Relaxed structures from a DFT study of these cases:
- a single Ru adatom on Ti(0001)
- a 2-atom Ru cluster on Ti(0001)
- a 3-atom Ru cluster on Ti(0001)
- a 4-atom Ru cluster on Ti(0001)
- a 5-atom Ru cluster on Ti(0001)
- a 6-atom Ru cluster on Ti(0001)

They can include metastable forms and reference structures, such as a clean host or a free molecule. Learned potentials proposed many of the starting structures, and made any amorphous part.

A slab (RuTi64, net moment 13.4 μB), relaxed in PBEsol with the first 32 atoms held:
65
Lattice="11.6044 0 0 5.8022 10.0497 0 0 0 25.1666" pbc="T T F"
Ti 0 0 1.982
Ti 2.901 0 1.982
Ti 5.802 0 1.982
Ti 8.703 0 1.982
Ti 1.45 2.512 1.982
Ti 4.352 2.512 1.982
Ti 7.253 2.512 1.982
Ti 10.154 2.512 1.982
Ti 2.901 5.025 1.982
Ti 5.802 5.025 1.982
Ti 8.703 5.025 1.982
Ti 11.604 5.025 1.982
Ti 4.352 7.537 1.982
Ti 7.253 7.537 1.982
Ti 10.154 7.537 1.982
Ti 13.055 7.537 1.982
Ti 2.901 1.675 4.273
Ti 5.802 1.675 4.273
Ti 8.703 1.675 4.273
Ti 11.604 1.675 4.273
Ti 4.352 4.187 4.273
Ti 7.253 4.187 4.273
Ti 10.154 4.187 4.273
Ti 13.055 4.187 4.273
Ti 5.802 6.7 4.273
Ti 8.703 6.7 4.273
Ti 11.604 6.7 4.273
Ti 14.506 6.7 4.273
Ti 7.253 9.212 4.273
Ti 10.154 9.212 4.273
Ti 13.055 9.212 4.273
Ti 15.956 9.212 4.273
Ti 8.713 0.037 6.562
Ti 4.424 2.553 6.625
Ti 12.985 2.552 6.625
Ti 8.704 5.025 6.645
Ti 4.39 7.526 6.562
Ti 13.026 7.52 6.561
Ti 8.704 9.968 6.625
Ti 0.096 0.053 6.669
Ti 5.72 0.06 6.661
Ti 7.291 2.461 6.703
Ti 10.126 2.462 6.699
Ti 2.913 4.921 6.661
Ti 5.778 5.082 6.703
Ti 11.638 5.09 6.701
Ti 7.196 7.537 6.699
Ti 10.228 7.532 6.701
Ti 2.902 1.674 8.665
Ti 14.512 6.725 8.698
Ti 13.081 9.203 8.699
Ti 15.938 9.201 8.71
Ti 7.261 4.192 8.786
Ti 10.158 4.194 8.778
Ti 13.03 4.151 8.849
Ti 8.712 6.699 8.779
Ti 10.111 9.208 8.848
Ti 8.709 1.56 8.902
Ti 5.785 1.724 8.857
Ti 11.624 1.724 8.858
Ti 4.387 4.146 8.857
Ti 5.705 6.761 8.903
Ti 11.718 6.764 8.915
Ti 7.306 9.203 8.858
Ru 14.501 8.369 10.336

A slab (RuTi64, net moment 4.8 μB), relaxed in r2SCAN+rVV10 with the first 32 atoms held:
65
Lattice="11.712 0 0 5.856 10.1429 0 0 0 25.4" pbc="T T F"
Ti 0 0 2
Ti 2.928 0 2
Ti 5.856 0 2
Ti 8.784 0 2
Ti 1.464 2.535 2
Ti 4.392 2.535 2
Ti 7.32 2.535 2
Ti 10.248 2.535 2
Ti 2.928 5.072 2
Ti 5.856 5.072 2
Ti 8.784 5.072 2
Ti 11.712 5.072 2
Ti 4.392 7.607 2
Ti 7.32 7.607 2
Ti 10.248 7.607 2
Ti 13.176 7.607 2
Ti 2.928 1.691 4.313
Ti 5.856 1.691 4.313
Ti 8.784 1.691 4.313
Ti 11.712 1.691 4.313
Ti 4.392 4.226 4.313
Ti 7.32 4.226 4.313
Ti 10.248 4.226 4.313
Ti 13.176 4.226 4.313
Ti 5.856 6.762 4.313
Ti 8.784 6.762 4.313
Ti 11.712 6.762 4.313
Ti 14.64 6.762 4.313
Ti 7.32 9.297 4.313
Ti 10.248 9.297 4.313
Ti 13.176 9.297 4.313
Ti 16.104 9.297 4.313
Ti 8.791 0.021 6.679
Ti 8.787 5.072 6.747
Ti 4.415 7.601 6.679
Ti 13.16 7.597 6.674
Ti 0.036 0.019 6.763
Ti 5.824 0.021 6.757
Ti 4.408 2.543 6.77
Ti 7.336 2.523 6.812
Ti 10.24 2.526 6.812
Ti 13.165 2.542 6.772
Ti 2.932 5.03 6.758
Ti 5.854 5.09 6.813
Ti 11.721 5.092 6.814
Ti 7.308 7.603 6.814
Ti 10.271 7.602 6.815
Ti 8.786 10.127 6.774
Ti 2.93 1.692 8.94
Ti 14.643 6.787 8.866
Ti 13.201 9.285 8.867
Ti 16.079 9.282 8.88
Ti 8.785 1.571 9.029
Ti 5.854 1.699 8.991
Ti 11.716 1.696 8.992
Ti 4.399 4.217 8.992
Ti 7.348 4.241 8.975
Ti 10.229 4.243 8.976
Ti 13.176 4.218 8.993
Ti 8.79 6.735 8.976
Ti 5.753 6.822 9.029
Ti 11.83 6.829 9.035
Ti 7.328 9.297 8.994
Ti 10.243 9.299 8.993
Ru 14.623 8.44 10.518

A slab (RuTi64, net moment 6.9 μB), relaxed in RPBE with the first 32 atoms held:
65
Lattice="11.8676 0 0 5.9338 10.2777 0 0 0 25.7376" pbc="T T F"
Ti 0 0 2.027
Ti 2.967 0 2.027
Ti 5.934 0 2.027
Ti 8.9 0 2.027
Ti 1.483 2.569 2.027
Ti 4.451 2.569 2.027
Ti 7.418 2.569 2.027
Ti 10.384 2.569 2.027
Ti 2.967 5.139 2.027
Ti 5.934 5.139 2.027
Ti 8.9 5.139 2.027
Ti 11.867 5.139 2.027
Ti 4.451 7.708 2.027
Ti 7.418 7.708 2.027
Ti 10.384 7.708 2.027
Ti 13.351 7.708 2.027
Ti 2.967 1.713 4.37
Ti 5.934 1.713 4.37
Ti 8.9 1.713 4.37
Ti 11.867 1.713 4.37
Ti 4.451 4.282 4.37
Ti 7.418 4.282 4.37
Ti 10.384 4.282 4.37
Ti 13.351 4.282 4.37
Ti 5.934 6.852 4.37
Ti 8.9 6.852 4.37
Ti 11.867 6.852 4.37
Ti 14.835 6.852 4.37
Ti 7.418 9.421 4.37
Ti 10.384 9.421 4.37
Ti 13.351 9.421 4.37
Ti 16.318 9.421 4.37
Ti 8.896 0.032 6.727
Ti 4.477 7.689 6.725
Ti 13.32 7.693 6.726
Ti 0.054 0.031 6.814
Ti 5.875 0.029 6.813
Ti 4.478 2.585 6.816
Ti 13.312 2.583 6.821
Ti 2.963 5.069 6.812
Ti 8.898 5.137 6.807
Ti 8.893 10.235 6.821
Ti 7.433 2.536 6.859
Ti 10.364 2.535 6.862
Ti 5.911 5.17 6.859
Ti 11.882 5.168 6.864
Ti 7.375 7.706 6.861
Ti 10.416 7.704 6.863
Ti 14.83 6.883 8.936
Ti 13.377 9.401 8.942
Ti 16.284 9.401 8.937
Ti 2.962 1.71 8.972
Ti 7.428 4.29 9.015
Ti 10.364 4.289 9.017
Ti 8.896 6.831 9.016
Ti 8.896 1.6 9.09
Ti 5.919 1.728 9.05
Ti 11.874 1.726 9.056
Ti 4.456 4.26 9.051
Ti 13.338 4.26 9.054
Ti 5.832 6.905 9.091
Ti 11.961 6.905 9.091
Ti 7.432 9.419 9.056
Ti 10.36 9.419 9.053
Ru 14.835 8.558 10.613

A slab (Ru2Ti64, net moment 12 μB), relaxed in PBEsol with the first 32 atoms held:
66
Lattice="11.6044 0 0 5.8022 10.0497 0 0 0 25.1666" pbc="T T F"
Ti 0 0 1.982
Ti 2.901 0 1.982
Ti 5.802 0 1.982
Ti 8.703 0 1.982
Ti 1.45 2.512 1.982
Ti 4.352 2.512 1.982
Ti 7.253 2.512 1.982
Ti 10.154 2.512 1.982
Ti 2.901 5.025 1.982
Ti 5.802 5.025 1.982
Ti 8.703 5.025 1.982
Ti 11.604 5.025 1.982
Ti 4.352 7.537 1.982
Ti 7.253 7.537 1.982
Ti 10.154 7.537 1.982
Ti 13.055 7.537 1.982
Ti 2.901 1.675 4.273
Ti 5.802 1.675 4.273
Ti 8.703 1.675 4.273
Ti 11.604 1.675 4.273
Ti 4.352 4.187 4.273
Ti 7.253 4.187 4.273
Ti 10.154 4.187 4.273
Ti 13.055 4.187 4.273
Ti 5.802 6.7 4.273
Ti 8.703 6.7 4.273
Ti 11.604 6.7 4.273
Ti 14.506 6.7 4.273
Ti 7.253 9.212 4.273
Ti 10.154 9.212 4.273
Ti 13.055 9.212 4.273
Ti 15.956 9.212 4.273
Ti 10.101 7.484 6.519
Ti 11.654 9.979 6.518
Ti 2.803 0.069 6.585
Ti 10.148 2.445 6.604
Ti 4.273 2.513 6.579
Ti 7.384 2.61 6.648
Ti 11.66 4.925 6.623
Ti 13.145 7.631 6.639
Ti 13.062 2.542 6.669
Ti 5.798 4.952 6.703
Ti 8.696 5.127 6.695
Ti 14.473 5.067 6.729
Ti 4.372 7.502 6.669
Ti 7.345 7.545 6.748
Ti 5.786 10.007 6.66
Ti 8.612 0.041 6.76
Ti 5.823 1.677 8.616
Ti 11.606 6.696 8.645
Ti 10.123 4.133 8.75
Ti 10.083 9.244 8.659
Ti 11.579 1.662 8.768
Ti 5.825 6.689 8.806
Ti 15.918 9.177 8.81
Ti 2.956 1.67 8.887
Ti 8.759 1.729 8.89
Ti 4.344 4.104 8.857
Ti 13.082 4.167 8.891
Ti 7.317 4.289 8.884
Ti 14.475 6.761 8.864
Ti 7.217 9.236 8.873
Ti 8.867 6.761 9.001
Ti 12.848 9.219 9.02
Ru 4.648 0.843 10.349
Ru 11.076 8.063 10.383

A slab (Ru2Ti64, net moment 7.1 μB), relaxed in r2SCAN+rVV10 with the first 32 atoms held:
66
Lattice="11.712 0 0 5.856 10.1429 0 0 0 25.4" pbc="T T F"
Ti 0 0 2
Ti 2.928 0 2
Ti 5.856 0 2
Ti 8.784 0 2
Ti 1.464 2.535 2
Ti 4.392 2.535 2
Ti 7.32 2.535 2
Ti 10.248 2.535 2
Ti 2.928 5.072 2
Ti 5.856 5.072 2
Ti 8.784 5.072 2
Ti 11.712 5.072 2
Ti 4.392 7.607 2
Ti 7.32 7.607 2
Ti 10.248 7.607 2
Ti 13.176 7.607 2
Ti 2.928 1.691 4.313
Ti 5.856 1.691 4.313
Ti 8.784 1.691 4.313
Ti 11.712 1.691 4.313
Ti 4.392 4.226 4.313
Ti 7.32 4.226 4.313
Ti 10.248 4.226 4.313
Ti 13.176 4.226 4.313
Ti 5.856 6.762 4.313
Ti 8.784 6.762 4.313
Ti 11.712 6.762 4.313
Ti 14.64 6.762 4.313
Ti 7.32 9.297 4.313
Ti 10.248 9.297 4.313
Ti 13.176 9.297 4.313
Ti 16.104 9.297 4.313
Ti 10.211 7.577 6.609
Ti 11.75 10.078 6.614
Ti 2.86 0.063 6.691
Ti 4.305 2.547 6.69
Ti 7.4 2.616 6.749
Ti 11.738 4.992 6.738
Ti 1.463 2.533 6.795
Ti 10.237 2.51 6.773
Ti 5.837 5.027 6.79
Ti 8.801 5.14 6.821
Ti 14.62 5.107 6.824
Ti 4.42 7.59 6.78
Ti 13.244 7.692 6.752
Ti 17.524 10.124 6.79
Ti 8.69 0.019 6.85
Ti 7.395 7.591 6.855
Ti 5.849 1.674 8.75
Ti 11.711 6.761 8.784
Ti 10.19 9.318 8.79
Ti 2.995 1.66 9.035
Ti 8.784 1.701 9.022
Ti 11.711 1.679 8.971
Ti 4.406 4.151 9.009
Ti 10.249 4.192 8.963
Ti 13.215 4.204 9.013
Ti 7.346 4.308 8.998
Ti 5.867 6.744 8.977
Ti 14.594 6.793 9.014
Ti 7.323 9.33 9
Ti 16.017 9.27 8.982
Ti 8.97 6.824 9.127
Ti 12.948 9.321 9.14
Ru 4.723 0.812 10.5
Ru 11.106 8.088 10.53

A slab (Ru2Ti64, net moment 8.8 μB), relaxed in RPBE with the first 32 atoms held:
66
Lattice="11.8676 0 0 5.9338 10.2777 0 0 0 25.7376" pbc="T T F"
Ti 0 0 2.027
Ti 2.967 0 2.027
Ti 5.934 0 2.027
Ti 8.9 0 2.027
Ti 1.483 2.569 2.027
Ti 4.451 2.569 2.027
Ti 7.418 2.569 2.027
Ti 10.384 2.569 2.027
Ti 2.967 5.139 2.027
Ti 5.934 5.139 2.027
Ti 8.9 5.139 2.027
Ti 11.867 5.139 2.027
Ti 4.451 7.708 2.027
Ti 7.418 7.708 2.027
Ti 10.384 7.708 2.027
Ti 13.351 7.708 2.027
Ti 2.967 1.713 4.37
Ti 5.934 1.713 4.37
Ti 8.9 1.713 4.37
Ti 11.867 1.713 4.37
Ti 4.451 4.282 4.37
Ti 7.418 4.282 4.37
Ti 10.384 4.282 4.37
Ti 13.351 4.282 4.37
Ti 5.934 6.852 4.37
Ti 8.9 6.852 4.37
Ti 11.867 6.852 4.37
Ti 14.835 6.852 4.37
Ti 7.418 9.421 4.37
Ti 10.384 9.421 4.37
Ti 13.351 9.421 4.37
Ti 16.318 9.421 4.37
Ti 2.896 0.043 6.746
Ti 4.372 2.581 6.729
Ti 10.325 7.687 6.686
Ti 11.895 10.195 6.688
Ti 10.365 2.535 6.798
Ti 13.347 2.575 6.836
Ti 7.52 2.651 6.796
Ti 11.906 5.039 6.791
Ti 4.471 7.683 6.834
Ti 13.434 7.788 6.793
Ti 17.765 10.261 6.833
Ti 8.798 0.029 6.903
Ti 5.919 5.076 6.856
Ti 8.931 5.217 6.877
Ti 14.816 5.162 6.881
Ti 7.485 7.681 6.906
Ti 5.942 1.71 8.83
Ti 11.86 6.856 8.858
Ti 10.327 9.464 8.944
Ti 11.84 1.707 9.01
Ti 10.387 4.235 9.017
Ti 5.934 6.822 9.034
Ti 7.392 9.448 9.048
Ti 16.252 9.39 9.027
Ti 3.03 1.697 9.076
Ti 8.928 1.744 9.077
Ti 4.46 4.187 9.081
Ti 13.373 4.262 9.083
Ti 7.456 4.373 9.066
Ti 14.808 6.884 9.064
Ti 9.076 6.917 9.186
Ti 13.14 9.415 9.214
Ru 4.735 0.929 10.613
Ru 11.31 8.196 10.652

A slab (Ru3Ti64, net moment 11.8 μB), relaxed in PBEsol with the first 32 atoms held:
67
Lattice="11.6044 0 0 5.8022 10.0497 0 0 0 25.1666" pbc="T T F"
Ti 0 0 1.982
Ti 2.901 0 1.982
Ti 5.802 0 1.982
Ti 8.703 0 1.982
Ti 1.45 2.512 1.982
Ti 4.352 2.512 1.982
Ti 7.253 2.512 1.982
Ti 10.154 2.512 1.982
Ti 2.901 5.025 1.982
Ti 5.802 5.025 1.982
Ti 8.703 5.025 1.982
Ti 11.604 5.025 1.982
Ti 4.352 7.537 1.982
Ti 7.253 7.537 1.982
Ti 10.154 7.537 1.982
Ti 13.055 7.537 1.982
Ti 2.901 1.675 4.273
Ti 5.802 1.675 4.273
Ti 8.703 1.675 4.273
Ti 11.604 1.675 4.273
Ti 4.352 4.187 4.273
Ti 7.253 4.187 4.273
Ti 10.154 4.187 4.273
Ti 13.055 4.187 4.273
Ti 5.802 6.7 4.273
Ti 8.703 6.7 4.273
Ti 11.604 6.7 4.273
Ti 14.506 6.7 4.273
Ti 7.253 9.212 4.273
Ti 10.154 9.212 4.273
Ti 13.055 9.212 4.273
Ti 15.956 9.212 4.273
Ti 8.704 0.082 6.478
Ti 0.112 0.029 6.558
Ti 5.69 0.03 6.558
Ti 1.482 2.556 6.643
Ti 4.321 2.555 6.643
Ti 13.129 7.498 6.555
Ti 15.881 7.498 6.556
Ti 7.287 7.563 6.627
Ti 10.12 7.563 6.628
Ti 2.901 0.03 6.695
Ti 7.308 2.446 6.727
Ti 10.097 2.447 6.727
Ti 5.819 4.917 6.659
Ti 11.587 4.917 6.658
Ti 8.703 5.076 6.736
Ti 14.505 5.149 6.828
Ti 12.98 9.281 8.635
Ti 16.03 9.281 8.636
Ti 5.765 6.702 8.708
Ti 11.641 6.702 8.707
Ti 5.754 1.697 8.825
Ti 11.651 1.697 8.824
Ti 2.901 1.761 8.826
Ti 7.281 4.128 8.869
Ti 10.125 4.129 8.869
Ti 4.355 4.18 8.881
Ti 13.051 4.18 8.882
Ti 8.703 6.774 8.921
Ti 7.22 9.168 8.887
Ti 10.186 9.168 8.888
Ti 8.703 1.609 9.044
Ti 14.505 7.001 9.102
Ru 5.607 8.265 10.377
Ru 11.799 8.264 10.377
Ru 14.505 9.393 10.362

A slab (Ru3Ti64, net moment 11.8 μB), relaxed in PBEsol with the first 32 atoms held:
67
Lattice="11.6044 0 0 5.8022 10.0497 0 0 0 25.1666" pbc="T T F"
Ti 0 0 1.982
Ti 2.901 0 1.982
Ti 5.802 0 1.982
Ti 8.703 0 1.982
Ti 1.45 2.512 1.982
Ti 4.352 2.512 1.982
Ti 7.253 2.512 1.982
Ti 10.154 2.512 1.982
Ti 2.901 5.025 1.982
Ti 5.802 5.025 1.982
Ti 8.703 5.025 1.982
Ti 11.604 5.025 1.982
Ti 4.352 7.537 1.982
Ti 7.253 7.537 1.982
Ti 10.154 7.537 1.982
Ti 13.055 7.537 1.982
Ti 2.901 1.675 4.273
Ti 5.802 1.675 4.273
Ti 8.703 1.675 4.273
Ti 11.604 1.675 4.273
Ti 4.352 4.187 4.273
Ti 7.253 4.187 4.273
Ti 10.154 4.187 4.273
Ti 13.055 4.187 4.273
Ti 5.802 6.7 4.273
Ti 8.703 6.7 4.273
Ti 11.604 6.7 4.273
Ti 14.506 6.7 4.273
Ti 7.253 9.212 4.273
Ti 10.154 9.212 4.273
Ti 13.055 9.212 4.273
Ti 15.956 9.212 4.273
Ti 8.632 10.009 6.474
Ti 5.803 0.085 6.556
Ti 4.427 2.469 6.557
Ti 10.106 2.521 6.644
Ti 12.976 2.596 6.559
Ti 8.683 4.981 6.644
Ti 14.471 5.042 6.628
Ti 10.187 7.426 6.561
Ti 13.053 7.495 6.631
Ti 8.803 0.04 6.655
Ti 11.581 5.013 6.698
Ti 5.884 5.09 6.657
Ti 15.914 7.515 6.741
Ti 7.288 7.614 6.723
Ti 5.885 10.036 6.723
Ti 7.151 2.452 6.829
Ti 2.81 1.707 8.634
Ti 10.135 9.119 8.632
Ti 4.371 4.154 8.713
Ti 13.035 9.246 8.711
Ti 11.568 1.707 8.827
Ti 10.081 4.146 8.828
Ti 8.716 6.653 8.829
Ti 8.718 1.672 8.881
Ti 7.258 4.199 8.881
Ti 13.112 4.183 8.887
Ti 5.843 6.748 8.868
Ti 14.443 6.661 8.922
Ti 11.63 6.753 8.892
Ti 16.017 9.223 8.869
Ti 7.307 9.244 9.03
Ti 5.547 1.528 9.101
Ru 3.446 0.316 10.357
Ru 3.092 3.231 10.379
Ru 11.595 8.608 10.379

A slab (Ru3Ti64, net moment 10.5 μB), relaxed in r2SCAN+rVV10 with the first 32 atoms held:
67
Lattice="11.712 0 0 5.856 10.1429 0 0 0 25.4" pbc="T T F"
Ti 0 0 2
Ti 2.928 0 2
Ti 5.856 0 2
Ti 8.784 0 2
Ti 1.464 2.535 2
Ti 4.392 2.535 2
Ti 7.32 2.535 2
Ti 10.248 2.535 2
Ti 2.928 5.072 2
Ti 5.856 5.072 2
Ti 8.784 5.072 2
Ti 11.712 5.072 2
Ti 4.392 7.607 2
Ti 7.32 7.607 2
Ti 10.248 7.607 2
Ti 13.176 7.607 2
Ti 2.928 1.691 4.313
Ti 5.856 1.691 4.313
Ti 8.784 1.691 4.313
Ti 11.712 1.691 4.313
Ti 4.392 4.226 4.313
Ti 7.32 4.226 4.313
Ti 10.248 4.226 4.313
Ti 13.176 4.226 4.313
Ti 5.856 6.762 4.313
Ti 8.784 6.762 4.313
Ti 11.712 6.762 4.313
Ti 14.64 6.762 4.313
Ti 7.32 9.297 4.313
Ti 10.248 9.297 4.313
Ti 13.176 9.297 4.313
Ti 16.104 9.297 4.313
Ti 8.784 0.062 6.553
Ti 0.09 0.032 6.661
Ti 5.766 0.032 6.66
Ti 7.34 7.613 6.737
Ti 10.229 7.612 6.738
Ti 13.234 7.553 6.673
Ti 16.045 7.554 6.673
Ti 2.928 0.019 6.782
Ti 4.399 2.573 6.829
Ti 13.17 2.574 6.829
Ti 5.875 5.035 6.755
Ti 11.693 5.035 6.756
Ti 8.784 5.072 6.818
Ti 7.33 2.467 6.854
Ti 10.238 2.468 6.853
Ti 14.641 5.153 6.881
Ti 13.118 9.345 8.755
Ti 16.163 9.345 8.756
Ti 5.824 6.814 8.918
Ti 11.745 6.814 8.919
Ti 2.928 1.724 8.997
Ti 7.311 4.208 8.993
Ti 10.256 4.208 8.993
Ti 4.387 4.289 9.023
Ti 13.182 4.29 9.023
Ti 8.784 6.8 9.041
Ti 7.29 9.267 8.983
Ti 10.279 9.266 8.982
Ti 5.834 1.607 9.056
Ti 11.735 1.608 9.056
Ti 8.785 1.654 9.16
Ti 14.641 7.013 9.162
Ru 5.673 8.495 10.539
Ru 11.896 8.497 10.539
Ru 14.64 9.75 10.473

A slab (Ru3Ti64, net moment 11.6 μB), relaxed in RPBE with the first 32 atoms held:
67
Lattice="11.8676 0 0 5.9338 10.2777 0 0 0 25.7376" pbc="T T F"
Ti 0 0 2.027
Ti 2.967 0 2.027
Ti 5.934 0 2.027
Ti 8.9 0 2.027
Ti 1.483 2.569 2.027
Ti 4.451 2.569 2.027
Ti 7.418 2.569 2.027
Ti 10.384 2.569 2.027
Ti 2.967 5.139 2.027
Ti 5.934 5.139 2.027
Ti 8.9 5.139 2.027
Ti 11.867 5.139 2.027
Ti 4.451 7.708 2.027
Ti 7.418 7.708 2.027
Ti 10.384 7.708 2.027
Ti 13.351 7.708 2.027
Ti 2.967 1.713 4.37
Ti 5.934 1.713 4.37
Ti 8.9 1.713 4.37
Ti 11.867 1.713 4.37
Ti 4.451 4.282 4.37
Ti 7.418 4.282 4.37
Ti 10.384 4.282 4.37
Ti 13.351 4.282 4.37
Ti 5.934 6.852 4.37
Ti 8.9 6.852 4.37
Ti 11.867 6.852 4.37
Ti 14.835 6.852 4.37
Ti 7.418 9.421 4.37
Ti 10.384 9.421 4.37
Ti 13.351 9.421 4.37
Ti 16.318 9.421 4.37
Ti 8.901 0.056 6.627
Ti 0.048 0.032 6.731
Ti 5.886 0.032 6.73
Ti 13.418 7.666 6.744
Ti 16.251 7.668 6.744
Ti 2.966 0.032 6.826
Ti 5.945 5.084 6.812
Ti 11.857 5.084 6.813
Ti 7.447 7.711 6.784
Ti 10.355 7.71 6.784
Ti 7.425 2.535 6.882
Ti 10.376 2.536 6.882
Ti 4.45 2.573 6.859
Ti 13.352 2.574 6.858
Ti 8.901 5.168 6.876
Ti 14.835 5.218 6.921
Ti 13.298 9.429 8.928
Ti 16.372 9.429 8.929
Ti 5.915 6.882 8.983
Ti 11.887 6.883 8.985
Ti 7.376 9.39 9.037
Ti 10.425 9.39 9.035
Ti 5.918 1.649 9.098
Ti 11.885 1.65 9.097
Ti 2.967 1.752 9.063
Ti 4.452 4.283 9.059
Ti 7.431 4.284 9.058
Ti 10.371 4.284 9.058
Ti 13.351 4.284 9.059
Ti 8.901 6.917 9.124
Ti 8.901 1.684 9.164
Ti 14.835 7.014 9.214
Ru 14.834 10.044 10.623
Ru 5.845 8.553 10.661
Ru 11.956 8.556 10.66

A slab (Ru4Ti64, net moment 11.3 μB), relaxed in PBEsol with the first 32 atoms held:
68
Lattice="11.6044 0 0 5.8022 10.0497 0 0 0 25.1666" pbc="T T F"
Ti 0 0 1.982
Ti 2.901 0 1.982
Ti 5.802 0 1.982
Ti 8.703 0 1.982
Ti 1.45 2.512 1.982
Ti 4.352 2.512 1.982
Ti 7.253 2.512 1.982
Ti 10.154 2.512 1.982
Ti 2.901 5.025 1.982
Ti 5.802 5.025 1.982
Ti 8.703 5.025 1.982
Ti 11.604 5.025 1.982
Ti 4.352 7.537 1.982
Ti 7.253 7.537 1.982
Ti 10.154 7.537 1.982
Ti 13.055 7.537 1.982
Ti 2.901 1.675 4.273
Ti 5.802 1.675 4.273
Ti 8.703 1.675 4.273
Ti 11.604 1.675 4.273
Ti 4.352 4.187 4.273
Ti 7.253 4.187 4.273
Ti 10.154 4.187 4.273
Ti 13.055 4.187 4.273
Ti 5.802 6.7 4.273
Ti 8.703 6.7 4.273
Ti 11.604 6.7 4.273
Ti 14.506 6.7 4.273
Ti 7.253 9.212 4.273
Ti 10.154 9.212 4.273
Ti 13.055 9.212 4.273
Ti 15.956 9.212 4.273
Ti 0.056 0.065 6.535
Ti 8.606 0.111 6.532
Ti 11.55 9.969 6.477
Ti 7.356 2.545 6.563
Ti 4.251 2.632 6.554
Ti 11.594 4.98 6.642
Ti 4.356 7.474 6.6
Ti 13.102 7.468 6.573
Ti 3.051 0.088 6.699
Ti 12.985 2.464 6.714
Ti 14.467 5.025 6.704
Ti 5.78 5.051 6.651
Ti 8.798 5.099 6.679
Ti 7.232 7.457 6.651
Ti 10.113 7.632 6.752
Ti 10.115 2.396 6.874
Ti 5.73 1.711 8.571
Ti 15.923 9.305 8.625
Ti 13.024 9.133 8.686
Ti 7.283 9.231 8.701
Ti 12.97 4.125 8.846
Ti 7.267 4.181 8.762
Ti 11.604 6.64 8.809
Ti 2.944 1.785 8.899
Ti 4.403 4.199 8.892
Ti 10.186 4.195 8.88
Ti 8.687 6.774 8.921
Ti 14.533 6.787 8.92
Ti 11.654 1.51 9.007
Ti 5.758 6.836 9.021
Ti 10.243 9.26 9.045
Ti 8.443 1.568 9.116
Ru 6.37 0.359 10.373
Ru 5.936 3.202 10.377
Ru 14.538 8.614 10.392
Ru 5.797 8.863 10.395

A slab (Ru4Ti64, net moment 11.3 μB), relaxed in PBEsol with the first 32 atoms held:
68
Lattice="11.6044 0 0 5.8022 10.0497 0 0 0 25.1666" pbc="T T F"
Ti 0 0 1.982
Ti 2.901 0 1.982
Ti 5.802 0 1.982
Ti 8.703 0 1.982
Ti 1.45 2.512 1.982
Ti 4.352 2.512 1.982
Ti 7.253 2.512 1.982
Ti 10.154 2.512 1.982
Ti 2.901 5.025 1.982
Ti 5.802 5.025 1.982
Ti 8.703 5.025 1.982
Ti 11.604 5.025 1.982
Ti 4.352 7.537 1.982
Ti 7.253 7.537 1.982
Ti 10.154 7.537 1.982
Ti 13.055 7.537 1.982
Ti 2.901 1.675 4.273
Ti 5.802 1.675 4.273
Ti 8.703 1.675 4.273
Ti 11.604 1.675 4.273
Ti 4.352 4.187 4.273
Ti 7.253 4.187 4.273
Ti 10.154 4.187 4.273
Ti 13.055 4.187 4.273
Ti 5.802 6.7 4.273
Ti 8.703 6.7 4.273
Ti 11.604 6.7 4.273
Ti 14.506 6.7 4.273
Ti 7.253 9.212 4.273
Ti 10.154 9.212 4.273
Ti 13.055 9.212 4.273
Ti 15.956 9.212 4.273
Ti 0.036 0.033 6.548
Ti 8.747 0.108 6.468
Ti 11.551 4.971 6.545
Ti 13.14 7.468 6.537
Ti 5.667 0.008 6.572
Ti 7.243 7.516 6.594
Ti 15.888 7.526 6.571
Ti 10.046 7.618 6.633
Ti 2.933 0.063 6.68
Ti 1.465 2.441 6.667
Ti 7.288 2.43 6.716
Ti 4.286 2.601 6.691
Ti 5.847 4.91 6.688
Ti 3.029 5.148 6.709
Ti 10.15 2.541 6.785
Ti 8.777 5.041 6.797
Ti 13.009 9.286 8.592
Ti 13.1 4.256 8.705
Ti 5.748 6.693 8.735
Ti 11.558 6.734 8.682
Ti 16.001 9.23 8.686
Ti 7.213 9.171 8.774
Ti 11.633 1.597 8.897
Ti 2.949 1.731 8.894
Ti 5.771 1.688 8.851
Ti 7.313 4.119 8.876
Ti 4.338 4.226 8.948
Ti 8.598 6.766 8.934
Ti 8.746 1.668 9.002
Ti 10.344 4.235 8.985
Ti 10.173 9.213 8.974
Ti 14.368 6.896 9.261
Ru 5.678 8.324 10.372
Ru 11.89 8.382 10.388
Ru 14.472 9.631 10.356
Ru 12.604 5.643 10.451
